Relaxed structures: Cmcm TlI(001) on Fm-3m NaI(110)

2 cells of TlI(001) on 2 of NaI(110), with [100] along [1-10]; the film is strained by −0.7% and −1.8% in the plane and +1.7% along its normal. The learned potential PET-MAD placed the film on the substrate, for up to three pairs of terminations. DFT then relaxed up to 6 Å on each side of the interface, with the rest of the substrate held and the rest of the film rigid, and the same atoms of each slab alone.

The interface (30 I, 16 Na and 14 Tl atoms), relaxed in r2SCAN+rVV10:
60
Lattice="4.512 0 0 0 12.7618 0 0 0 48" pbc="T T F"
I 2.258 0.002 6.693
I 2.258 6.383 6.693
Na 2.253 3.196 6.953
Na 2.253 9.577 6.953
Na 0.004 0.003 8.884
Na 0.004 6.384 8.884
I 4.511 3.192 9.015
I 4.511 9.573 9.015
I 2.256 0 11.236
Na 2.256 3.19 11.236
I 2.256 6.381 11.236
Na 2.256 9.571 11.236
Na 0 0 13.492
I 0 3.19 13.492
Na 0 6.381 13.492
I 0 9.571 13.492
I 2.256 0 15.748
Na 2.256 3.19 15.748
I 2.256 6.381 15.748
Na 2.256 9.571 15.748
I 0.002 3.198 17.959
Na 4.511 6.394 17.959
I 0.011 9.576 18.003
Na 0.011 12.76 18.014
Na 2.25 3.163 20.17
I 2.261 6.426 20.226
Na 2.279 9.61 20.24
I 2.28 12.746 20.298
I 4.502 3.211 22.279
Na 4.511 6.348 22.323
I 0.055 9.592 22.516
Na 0.047 0.043 22.6
I 2.346 0.059 24.997
Tl 2.335 9.356 25.163
I 0.149 6.344 25.379
Tl 0.118 2.937 25.539
Tl 0.124 0.301 27.919
I 0.115 9.8 27.937
Tl 2.398 6.795 27.958
I 2.392 3.439 28.098
Tl 0.133 3.029 30.64
I 0.134 6.368 30.636
Tl 2.389 9.409 30.64
I 2.39 12.748 30.636
Tl 0.135 0.42 33.286
I 2.39 3.461 33.291
Tl 2.391 6.8 33.286
I 0.135 9.842 33.291
Tl 0.133 3.029 35.943
I 0.134 6.368 35.939
Tl 2.389 9.409 35.943
I 2.39 12.748 35.939
Tl 0.134 0.408 38.683
I 2.388 3.482 38.661
Tl 2.39 6.789 38.683
I 0.132 9.863 38.661
I 2.387 0.212 41.307
Tl 0.13 3.132 41.253
I 0.131 6.592 41.307
Tl 2.386 9.513 41.253

The strained slab of Cmcm TlI(001) alone (14 I and 14 Tl atoms), relaxed in r2SCAN+rVV10:
28
Lattice="4.512 0 0 0 12.7618 0 0 0 30.24" pbc="T T F"
I 2.388 0.184 7.16
I 0.134 6.565 7.159
Tl 0.131 3.122 7.257
Tl 2.388 9.503 7.257
Tl 0.132 0.411 9.737
Tl 2.39 6.792 9.736
I 2.388 3.494 9.76
I 0.132 9.874 9.761
Tl 0.133 3.029 12.475
I 0.134 6.368 12.471
Tl 2.389 9.409 12.475
I 2.39 12.748 12.471
Tl 0.135 0.42 15.121
I 2.39 3.461 15.126
Tl 2.391 6.8 15.121
I 0.135 9.842 15.126
Tl 0.133 3.029 17.778
I 0.134 6.368 17.774
Tl 2.389 9.409 17.778
I 2.39 12.748 17.774
Tl 0.134 0.408 20.518
I 2.388 3.482 20.496
Tl 2.39 6.789 20.518
I 0.132 9.863 20.496
I 2.387 0.212 23.142
Tl 0.13 3.132 23.088
I 0.131 6.592 23.142
Tl 2.386 9.513 23.088
